Relaxed structures from a DFT study of SiH3SiHSiH3 adsorbed on Si-terminated C54-TiSi2(111) precovered with 17.6 Ti per nm²

They can include metastable forms and reference structures, such as a clean host or a free molecule. Learned potentials proposed many of the starting structures, and made any amorphous part.

A slab (H7Si51Ti48, net moment 4.2 μB), relaxed in rev-vdW-DF2 with the first 30 atoms held:
106
Lattice="11.8869 0 0 -3.2621 11.4608 0 0 0 27.5" pbc="T T F"
Si 0.07 2.651 6
Si 6.014 2.651 6
Si 2.945 6.471 6
Si 8.889 6.471 6
Si -0.123 10.292 6
Si 5.82 10.292 6
Si 3.042 1.896 6.934
Si 8.986 1.896 6.934
Si -0.026 5.716 6.934
Si 5.917 5.716 6.934
Si 2.849 9.536 6.934
Si 8.792 9.536 6.934
Ti 5.072 0.384 7.256
Ti 11.016 0.384 7.256
Ti 2.004 4.204 7.256
Ti 7.947 4.204 7.256
Ti -1.065 8.024 7.256
Ti 4.879 8.024 7.256
Ti -0.968 3.448 8.19
Ti 4.975 3.448 8.19
Ti 1.907 7.269 8.19
Ti 7.85 7.269 8.19
Ti -1.162 11.089 8.19
Ti 4.782 11.089 8.19
Si 1.062 1.936 8.512
Si 7.005 1.936 8.512
Si 3.937 5.757 8.512
Si 9.88 5.757 8.512
Si 0.868 9.577 8.512
Si 6.812 9.577 8.512
Si 4.023 1.171 9.432
Si 9.966 1.173 9.433
Si 0.951 4.994 9.431
Si 6.899 4.992 9.433
Si -2.115 8.814 9.433
Si 3.83 8.812 9.431
Si 2.956 3.417 9.715
Si 8.899 3.42 9.72
Si -0.116 7.241 9.719
Si 5.832 7.237 9.717
Si 2.762 11.057 9.717
Si 8.706 11.057 9.721
Si -0.082 2.698 10.725
Si 5.866 2.704 10.724
Si 2.801 6.521 10.722
Si 8.742 6.522 10.735
Si -0.275 10.341 10.735
Si 5.675 10.345 10.728
Ti 1.969 1.208 11.013
Ti 7.91 1.211 11.005
Ti -1.099 5.029 11.015
Ti 4.848 5.03 11.013
Ti 1.777 8.846 11.006
Ti 7.721 8.851 11.018
Ti 1.862 4.178 11.848
Ti 4.94 0.37 11.852
Ti 10.871 0.367 11.851
Ti 7.807 4.183 11.863
Ti -1.207 8.009 11.862
Ti 4.744 8.008 11.852
Si 4.016 2.713 12.35
Si 0.943 6.528 12.341
Si 3.811 10.352 12.347
Si 9.953 2.716 12.361
Si 6.889 6.536 12.365
Si -2.131 10.37 12.376
Si 0.654 2.065 13.291
Si 6.597 2.093 13.294
Si 3.542 5.899 13.273
Si 9.48 5.901 13.3
Si 0.49 9.714 13.257
Si 6.413 9.744 13.299
Ti 2.809 0.674 13.632
Ti 8.717 0.68 13.595
Ti -0.272 4.478 13.624
Ti 5.673 4.496 13.639
Ti 2.609 8.301 13.618
Ti 8.539 8.311 13.639
Ti 2.591 3.588 14.303
Ti 8.521 3.585 14.342
Ti -0.462 7.371 14.316
Ti 5.446 7.403 14.321
Ti 2.379 11.218 14.326
Ti 8.322 11.222 14.412
Ti -1.415 9.799 14.945
Ti 4.633 2.212 14.968
Ti 10.572 2.185 14.975
Ti 1.583 6.016 14.951
Ti 7.524 6.046 14.977
Ti 4.418 9.851 14.957
Ti 7.408 1.385 15.703
Ti 4.327 5.238 15.694
Ti 10.303 5.198 15.711
Ti 1.246 9.039 15.707
Ti 1.398 1.513 15.769
Ti 7.11 9.079 15.781
Si -2.905 10.74 16.827
H -1.469 9.821 16.861
H 7.183 8.152 17.577
H 1.941 1.936 17.7
Si 7.974 9.246 18.386
Si 1.209 0.78 18.452
H 8.998 8.437 19.118
H 2.302 0.189 19.287
H 0.217 1.457 19.34
H 7.001 9.816 19.369

A slab (H7Si51Ti48, net moment 1.5 μB), relaxed in rev-vdW-DF2 with the first 30 atoms held:
106
Lattice="11.8869 0 0 -3.2621 11.4608 0 0 0 27.5" pbc="T T F"
Si 0.07 2.651 6
Si 6.014 2.651 6
Si 2.945 6.471 6
Si 8.889 6.471 6
Si -0.123 10.292 6
Si 5.82 10.292 6
Si 3.042 1.896 6.934
Si 8.986 1.896 6.934
Si -0.026 5.716 6.934
Si 5.917 5.716 6.934
Si 2.849 9.536 6.934
Si 8.792 9.536 6.934
Ti 5.072 0.384 7.256
Ti 11.016 0.384 7.256
Ti 2.004 4.204 7.256
Ti 7.947 4.204 7.256
Ti -1.065 8.024 7.256
Ti 4.879 8.024 7.256
Ti -0.968 3.448 8.19
Ti 4.975 3.448 8.19
Ti 1.907 7.269 8.19
Ti 7.85 7.269 8.19
Ti -1.162 11.089 8.19
Ti 4.782 11.089 8.19
Si 1.062 1.936 8.512
Si 7.005 1.936 8.512
Si 3.937 5.757 8.512
Si 9.88 5.757 8.512
Si 0.868 9.577 8.512
Si 6.812 9.577 8.512
Si 4.025 1.172 9.424
Si 9.972 1.18 9.44
Si 0.953 4.99 9.436
Si 6.897 4.993 9.436
Si -2.117 8.818 9.427
Si 3.826 8.812 9.433
Si 2.958 3.414 9.706
Si 8.9 3.424 9.727
Si -0.114 7.233 9.716
Si 5.823 7.234 9.714
Si 2.761 11.053 9.702
Si 8.695 11.067 9.721
Si 5.874 2.708 10.72
Si 2.78 6.514 10.725
Si 8.734 6.524 10.748
Si -0.274 10.34 10.725
Si 5.667 10.353 10.724
Si -0.094 2.715 10.758
Ti 1.967 1.21 10.997
Ti 7.908 1.211 11.01
Ti -1.105 5.041 11.026
Ti 4.831 5.028 11.016
Ti 1.774 8.84 11.033
Ti 7.706 8.854 10.979
Ti 4.958 0.365 11.826
Ti 1.886 4.189 11.834
Ti -1.216 8.002 11.836
Ti 10.877 0.392 11.884
Ti 7.811 4.196 11.866
Ti 4.727 8 11.854
Si 4.025 2.691 12.322
Si 6.828 6.503 12.315
Si -2.142 10.36 12.334
Si 9.935 2.752 12.431
Si 0.975 6.532 12.416
Si 3.822 10.333 12.351
Si 0.452 9.725 13.25
Si 0.703 2.045 13.327
Si 6.613 2.12 13.287
Si 3.512 5.956 13.342
Si 6.379 9.747 13.269
Si 9.514 5.864 13.375
Ti 8.455 8.267 13.493
Ti 2.839 0.652 13.565
Ti 8.717 0.685 13.619
Ti -0.221 4.475 13.643
Ti 5.634 4.495 13.617
Ti 2.581 8.367 13.713
Ti 2.628 3.585 14.283
Ti 5.463 7.413 14.304
Ti 2.415 11.252 14.281
Ti 8.438 3.618 14.433
Ti -0.476 7.433 14.351
Ti 8.302 11.143 14.362
Ti -1.575 9.765 14.908
Ti 4.649 2.198 14.989
Ti 10.642 2.161 14.992
Ti 7.491 6.062 14.952
Ti 4.449 9.868 14.97
Ti 1.642 6.027 15.115
Ti 7.402 1.387 15.71
Ti 7.189 8.981 15.668
Ti 4.261 5.299 15.82
Ti 0.895 9.552 15.781
Ti 1.626 1.167 15.859
Ti 10.407 5.178 15.9
H 11.619 0.757 15.969
Si 0.6 3.63 16.021
H 9.434 3.389 16.052
H -0.699 10.734 16.35
H 2.831 6.189 16.575
Si 2.907 3.265 16.796
Si -0.491 7.416 16.751
H -0.014 4.628 17.128
H -1.576 6.4 17.449
H 0.156 7.925 18.028
